Relaxed structures from a DFT study of the etch step CF4(g) → CF3 (on 1 Cu) + F (on 3 Cu) (CF4 breaking its C-F bond) on bare Cu(111)

They can include metastable forms and reference structures, such as a clean host or a free molecule. Learned potentials proposed many of the starting structures, and made any amorphous part.

A slab (CCu64F4), relaxed in r2SCAN+rVV10 with the first 32 atoms held:
69
Lattice="10.07 0 0 -5.035 8.7209 0 0 0 25" pbc="T T F"
Cu 0 1.454 6
Cu 2.518 1.454 6
Cu 5.035 1.454 6
Cu 7.553 1.454 6
Cu -1.259 3.634 6
Cu 1.259 3.634 6
Cu 3.776 3.634 6
Cu 6.294 3.634 6
Cu -2.517 5.814 6
Cu 0 5.814 6
Cu 2.517 5.814 6
Cu 5.035 5.814 6
Cu -3.776 7.994 6
Cu -1.259 7.994 6
Cu 1.259 7.994 6
Cu 3.776 7.994 6
Cu 1.259 0.727 8.056
Cu 3.776 0.727 8.056
Cu 6.294 0.727 8.056
Cu 8.811 0.727 8.056
Cu 0 2.907 8.056
Cu 2.517 2.907 8.056
Cu 5.035 2.907 8.056
Cu 7.552 2.907 8.056
Cu -1.259 5.087 8.056
Cu 1.259 5.087 8.056
Cu 3.776 5.087 8.056
Cu 6.294 5.087 8.056
Cu -2.518 7.267 8.056
Cu 0 7.267 8.056
Cu 2.518 7.267 8.056
Cu 5.035 7.267 8.056
Cu 2.509 0.007 10.1
Cu 5.026 0.007 10.1
Cu 7.544 0.006 10.1
Cu 10.062 0.007 10.1
Cu 1.25 2.187 10.1
Cu 3.767 2.188 10.1
Cu 6.285 2.187 10.101
Cu 8.804 2.187 10.1
Cu -0.009 4.367 10.101
Cu 2.509 4.367 10.1
Cu 5.026 4.367 10.101
Cu 7.544 4.367 10.1
Cu -1.268 6.547 10.101
Cu 1.25 6.546 10.1
Cu 3.768 6.546 10.1
Cu 6.285 6.547 10.101
Cu -0.01 1.461 12.137
Cu 2.507 1.461 12.137
Cu 5.024 1.462 12.134
Cu 7.545 1.461 12.134
Cu -1.269 3.641 12.138
Cu 1.248 3.642 12.138
Cu 3.765 3.642 12.138
Cu 6.283 3.643 12.136
Cu -2.528 5.821 12.139
Cu -0.011 5.821 12.137
Cu 2.507 5.822 12.138
Cu 5.024 5.822 12.139
Cu -3.787 8.002 12.138
Cu -1.271 8.001 12.136
Cu 1.248 8.001 12.134
Cu 3.767 8.001 12.135
F 5.468 1.638 15.301
F 7.561 1.096 15.382
F 1.009 8.274 15.365
C 6.344 0.772 15.791
F 6.3 0.801 17.112
